Relaxed crystal structures

HoCuSi (P63/mmc), relaxed in r2SCAN:
{"group": "P6_3/mmc", "cell": {"a": 4.091, "c": 7.541}, "sites": [["Ho", "2a", 0, 0, 0], ["Cu", "2c", "1/3", "2/3", 0.25], ["Si", "2d", "1/3", "2/3", 0.75]]}

CaThCu2Si2 (P-3m1), relaxed in r2SCAN:
{"group": "P-3m1", "cell": {"a": 4.167, "c": 7.972}, "sites": [["Ca", "1a", 0, 0, 0], ["Th", "1b", 0, 0, 0.5], ["Cu", "2d", "1/3", "2/3", 0.2503], ["Si", "2d", "2/3", "1/3", 0.2585]]}

CaLu2Cu3Si3 (P-6m2), relaxed in r2SCAN:
{"group": "P-6m2", "cell": {"a": 4.076, "c": 11.393}, "sites": [["Ca", "1a", 0, 0, 0], ["Lu", "2g", 0, 0, 0.3388], ["Cu", "2h", "1/3", "2/3", 0.1853], ["Si", "2i", "2/3", "1/3", 0.1848], ["Cu", "1f", "2/3", "1/3", 0.5], ["Si", "1d", "1/3", "2/3", 0.5]]}

Lu2AcCu3Si3 (P-6m2), relaxed in r2SCAN:
{"group": "P-6m2", "cell": {"a": 4.15, "c": 11.541}, "sites": [["Ac", "1a", 0, 0, 0], ["Lu", "2g", 0, 0, 0.3459], ["Cu", "2h", "1/3", "2/3", 0.2069], ["Si", "2i", "2/3", "1/3", 0.1939], ["Cu", "1f", "2/3", "1/3", 0.5], ["Si", "1d", "1/3", "2/3", 0.5]]}

LaLu2Cu3Si3 (P-6m2), relaxed in r2SCAN:
{"group": "P-6m2", "cell": {"a": 4.122, "c": 11.375}, "sites": [["La", "1a", 0, 0, 0], ["Lu", "2g", 0, 0, 0.3427], ["Cu", "2h", "1/3", "2/3", 0.1978], ["Si", "2i", "2/3", "1/3", 0.1858], ["Cu", "1f", "2/3", "1/3", 0.5], ["Si", "1d", "1/3", "2/3", 0.5]]}

CaTh2Cu3Si3 (P-6m2), relaxed in r2SCAN:
{"group": "P-6m2", "cell": {"a": 4.149, "c": 12.107}, "sites": [["Ca", "1a", 0, 0, 0], ["Th", "2g", 0, 0, 0.3267], ["Cu", "2h", "1/3", "2/3", 0.1642], ["Si", "2i", "2/3", "1/3", 0.1726], ["Cu", "1f", "2/3", "1/3", 0.5], ["Si", "1d", "1/3", "2/3", 0.5]]}

CaY2Cu3Si3 (P-6m2), relaxed in r2SCAN:
{"group": "P-6m2", "cell": {"a": 4.059, "c": 12.079}, "sites": [["Ca", "1a", 0, 0, 0], ["Y", "2g", 0, 0, 0.3371], ["Cu", "2h", "1/3", "2/3", 0.1741], ["Si", "2i", "2/3", "1/3", 0.1786], ["Cu", "1f", "2/3", "1/3", 0.5], ["Si", "1d", "1/3", "2/3", 0.5]]}

CaLa2Cu3Si3 (P-6m2), relaxed in r2SCAN:
{"group": "P-6m2", "cell": {"a": 4.141, "c": 12.741}, "sites": [["Ca", "1a", 0, 0, 0], ["La", "2g", 0, 0, 0.3289], ["Cu", "2h", "1/3", "2/3", 0.1592], ["Si", "2i", "2/3", "1/3", 0.167], ["Cu", "1f", "2/3", "1/3", 0.5], ["Si", "1d", "1/3", "2/3", 0.5]]}

LaY2Cu3Si3 (P-6m2), relaxed in r2SCAN:
{"group": "P-6m2", "cell": {"a": 4.132, "c": 11.845}, "sites": [["La", "1a", 0, 0, 0], ["Y", "2g", 0, 0, 0.3396], ["Cu", "2h", "1/3", "2/3", 0.1851], ["Si", "2i", "2/3", "1/3", 0.1798], ["Cu", "1f", "2/3", "1/3", 0.5], ["Si", "1d", "1/3", "2/3", 0.5]]}

CaY2Cu3Si3 (Amm2), relaxed in r2SCAN:
{"group": "Amm2", "cell": {"a": 4.059, "b": 4.036, "c": 20.983}, "sites": [["Y", "2a", 0, 0, 0.1111], ["Y", "2a", 0, 0, 0.4441], ["Ca", "2a", 0, 0, 0.7787], ["Cu", "2b", 0.5, 0, 0.0019], ["Cu", "2b", 0.5, 0, 0.2194], ["Cu", "2b", 0.5, 0, 0.3363], ["Si", "2b", 0.5, 0, 0.554], ["Si", "2b", 0.5, 0, 0.6667], ["Si", "2b", 0.5, 0, 0.8923]]}

CaY2Cu3Si3 (P3m1), relaxed in r2SCAN:
{"group": "P3m1", "cell": {"a": 4.049, "c": 12.144}, "sites": [["Ca", "1a", 0, 0, 0], ["Y", "1a", 0, 0, 0.3335], ["Y", "1a", 0, 0, 0.6617], ["Cu", "1b", "1/3", "2/3", 0.1714], ["Si", "1c", "2/3", "1/3", 0.1762], ["Cu", "1c", "2/3", "1/3", 0.4978], ["Si", "1b", "1/3", "2/3", 0.4964], ["Cu", "1c", "2/3", "1/3", 0.8233], ["Si", "1b", "1/3", "2/3", 0.8259]]}
